Relaxed structures: CdMnBr4

In CdMnBr4, one Mn atom in 4 was replaced by Fe, Ga or Au. All runs used one cell of 24 atoms, in which the atoms and the lattice relaxed.

CdMnBr4 (R-3m), spin-polarized, relaxed in r2SCAN+rVV10 (VASP):
{"group": "R-3m", "cell": {"a": 3.916, "c": 37.72}, "sites": [["Br", "6c", 0, 0, 0.2059], ["Br", "6c", 0, 0, 0.376], ["Cd", "3a", 0, 0, 0], ["Mn", "3b", 0, 0, 0.5]]}

CdMnBr4 (R-3m), spin-polarized, relaxed in rev-vdW-DF2 (VASP):
{"group": "R-3m", "cell": {"a": 3.921, "c": 37.622}, "sites": [["Br", "6c", 0, 0, 0.2059], ["Br", "6c", 0, 0, 0.3765], ["Cd", "3a", 0, 0, 0], ["Mn", "3b", 0, 0, 0.5]]}

CdMnBr4 (R-3m), spin-polarized, relaxed in BEEF-vdW (VASP):
{"group": "R-3m", "cell": {"a": 4.019, "c": 39.865}, "sites": [["Br", "6c", 0, 0, 0.204], ["Br", "6c", 0, 0, 0.3741], ["Cd", "3a", 0, 0, 0], ["Mn", "3b", 0, 0, 0.5]]}

Fe substituting for Mn in CdMnBr4 (R-3m), 1 in 4, spin-polarized, relaxed in r2SCAN+rVV10 (VASP):
{"group": "R-3m", "cell": {"a": 7.801, "c": 37.718}, "sites": [["Br", "6c", 0, 0, 0.1239], ["Br", "6c", 0, 0, 0.2941], ["Br", "18h", 0.0001, 0.5001, 0.1238], ["Br", "18h", 0.0061, 0.503, 0.7055], ["Cd", "3b", 0, 0, 0.5], ["Cd", "9d", 0, 0.5, 0.5], ["Fe", "3a", 0, 0, 0], ["Mn", "9e", 0, 0.5, 0]]}

Fe substituting for Mn in CdMnBr4 (R-3m), 1 in 4, spin-polarized, relaxed in rev-vdW-DF2 (VASP):
{"group": "R-3m", "cell": {"a": 7.812, "c": 37.613}, "sites": [["Br", "6c", 0, 0, 0.2059], ["Br", "6c", 0, 0, 0.3767], ["Br", "18h", 0.0002, 0.5001, 0.6232], ["Br", "18h", 0.006, 0.503, 0.2055], ["Cd", "3a", 0, 0, 0], ["Cd", "9e", 0, 0.5, 0], ["Fe", "3b", 0, 0, 0.5], ["Mn", "9d", 0, 0.5, 0.5]]}

Fe substituting for Mn in CdMnBr4 (R-3m), 1 in 4, spin-polarized, relaxed in BEEF-vdW (VASP):
{"group": "R-3m", "cell": {"a": 8.011, "c": 39.866}, "sites": [["Br", "6c", 0, 0, 0.2039], ["Br", "6c", 0, 0, 0.3742], ["Br", "18h", 0.0001, 0.5, 0.6257], ["Br", "18h", 0.0053, 0.5027, 0.2036], ["Cd", "3a", 0, 0, 0], ["Cd", "9e", 0, 0.5, 0], ["Fe", "3b", 0, 0, 0.5], ["Mn", "9d", 0, 0.5, 0.5]]}

Ga substituting for Mn in CdMnBr4 (R-3m), 1 in 4, spin-polarized, relaxed in r2SCAN+rVV10 (VASP):
{"group": "R-3m", "cell": {"a": 7.852, "c": 37.631}, "sites": [["Br", "6c", 0, 0, 0.2062], ["Br", "6c", 0, 0, 0.376], ["Br", "18h", 0, 0.5, 0.3759], ["Br", "18h", 0.0057, 0.5028, 0.794], ["Cd", "3a", 0, 0, 0], ["Cd", "9e", 0, 0.5, 0], ["Ga", "3b", 0, 0, 0.5], ["Mn", "9d", 0, 0.5, 0.5]]}

Ga substituting for Mn in CdMnBr4 (R-3m), 1 in 4, spin-polarized, relaxed in rev-vdW-DF2 (VASP):
{"group": "R-3m", "cell": {"a": 7.874, "c": 37.51}, "sites": [["Br", "6c", 0, 0, 0.2063], ["Br", "6c", 0, 0, 0.3766], ["Br", "18h", 0.0001, 0.5, 0.3764], ["Br", "18h", 0.0075, 0.5037, 0.794], ["Cd", "3a", 0, 0, 0], ["Cd", "9e", 0, 0.5, 0], ["Ga", "3b", 0, 0, 0.5], ["Mn", "9d", 0, 0.5, 0.5]]}

Ga substituting for Mn in CdMnBr4 (R-3m), 1 in 4, spin-polarized, relaxed in BEEF-vdW (VASP):
{"group": "R-3m", "cell": {"a": 8.072, "c": 39.825}, "sites": [["Br", "6c", 0, 0, 0.1259], ["Br", "6c", 0, 0, 0.2957], ["Br", "18h", 0.0001, 0.5001, 0.8739], ["Br", "18h", 0.0086, 0.5043, 0.2958], ["Cd", "3b", 0, 0, 0.5], ["Cd", "9d", 0, 0.5, 0.5], ["Ga", "3a", 0, 0, 0], ["Mn", "9e", 0, 0.5, 0]]}

Au substituting for Mn in CdMnBr4 (R-3m), 1 in 4, spin-polarized, relaxed in r2SCAN+rVV10 (VASP):
24
Lattice="7.7659 0 0 3.883 6.9054 -0.0762 -3.883 -2.4616 12.5885" pbc="T T T"
Cd 3.874 0 -0.001
Cd 7.757 0 -0.001
Cd 9.699 3.453 -0.039
Br 5.816 5.748 1.539
Br 9.699 5.778 1.539
Br 3.865 2.311 1.567
Br 7.767 2.311 1.567
Br 5.816 1.436 4.68
Br 1.933 0.999 4.778
Br 3.803 4.566 4.766
Br 7.829 4.566 4.766
Mn 5.816 5.673 6.217
Au 5.816 -1.23 6.293
Mn 3.873 2.222 6.252
Mn 7.759 2.222 6.252
Br -0.079 -0.122 7.742
Br 3.944 -0.122 7.742
Br 5.816 3.442 7.728
Br 1.933 3.008 7.826
Br -0.018 2.134 10.943
Br 3.884 2.134 10.943
Br -1.95 -1.334 10.972
Br 1.933 -1.304 10.971
Cd 1.933 0.991 12.549

Au substituting for Mn in CdMnBr4 (R-3m), 1 in 4, spin-polarized, relaxed in rev-vdW-DF2 (VASP):
24
Lattice="7.7468 0 0 3.8734 6.9402 -0.0906 -3.8734 -2.5006 12.5527" pbc="T T T"
Br 5.802 5.785 1.539
Br 9.675 5.806 1.547
Br 3.858 2.325 1.578
Br 7.746 2.325 1.578
Br 5.802 1.391 4.694
Br 3.858 4.554 4.739
Br 7.745 4.554 4.739
Br 1.928 1.042 4.754
Mn 3.865 2.216 6.23
Mn 7.738 2.216 6.23
Mn 5.802 5.686 6.184
Au 9.675 5.686 6.183
Br -0.015 -0.122 7.72
Br 3.872 -0.122 7.72
Br 5.802 3.391 7.705
Br 1.928 3.042 7.765
Br -1.945 -1.359 10.911
Br 1.928 -1.339 10.918
Br -0.016 2.122 10.878
Br 3.872 2.122 10.878
Cd 1.928 0.973 12.504
Cd 5.802 0.974 12.505
Cd -0.009 -2.497 12.551
Cd 3.865 -2.497 12.551

Au substituting for Mn in CdMnBr4 (R-3m), 1 in 4, spin-polarized, relaxed in BEEF-vdW (VASP):
24
Lattice="7.9565 0 0 3.9782 7.1258 -0.0952 -3.9782 -2.5667 13.3214" pbc="T T T"
Br 5.959 5.944 1.533
Br 9.937 5.971 1.536
Br 3.961 2.395 1.575
Br 7.956 2.395 1.575
Br 5.959 1.51 5.035
Br 1.98 1.004 5.13
Br 3.901 4.702 5.105
Br 8.016 4.702 5.105
Mn 3.969 2.28 6.613
Mn 7.948 2.28 6.613
Mn 1.98 -1.284 6.659
Au 5.959 -1.281 6.658
Br -0.077 -0.138 8.119
Br 4.038 -0.138 8.119
Br 5.959 3.558 8.094
Br 1.98 3.054 8.189
Br -0.017 2.162 11.645
Br 3.977 2.162 11.645
Br -1.998 -1.415 11.684
Br 1.98 -1.388 11.687
Cd 3.97 4.557 13.223
Cd 7.948 4.557 13.223
Cd 1.98 0.994 13.271
Cd 5.959 0.994 13.27
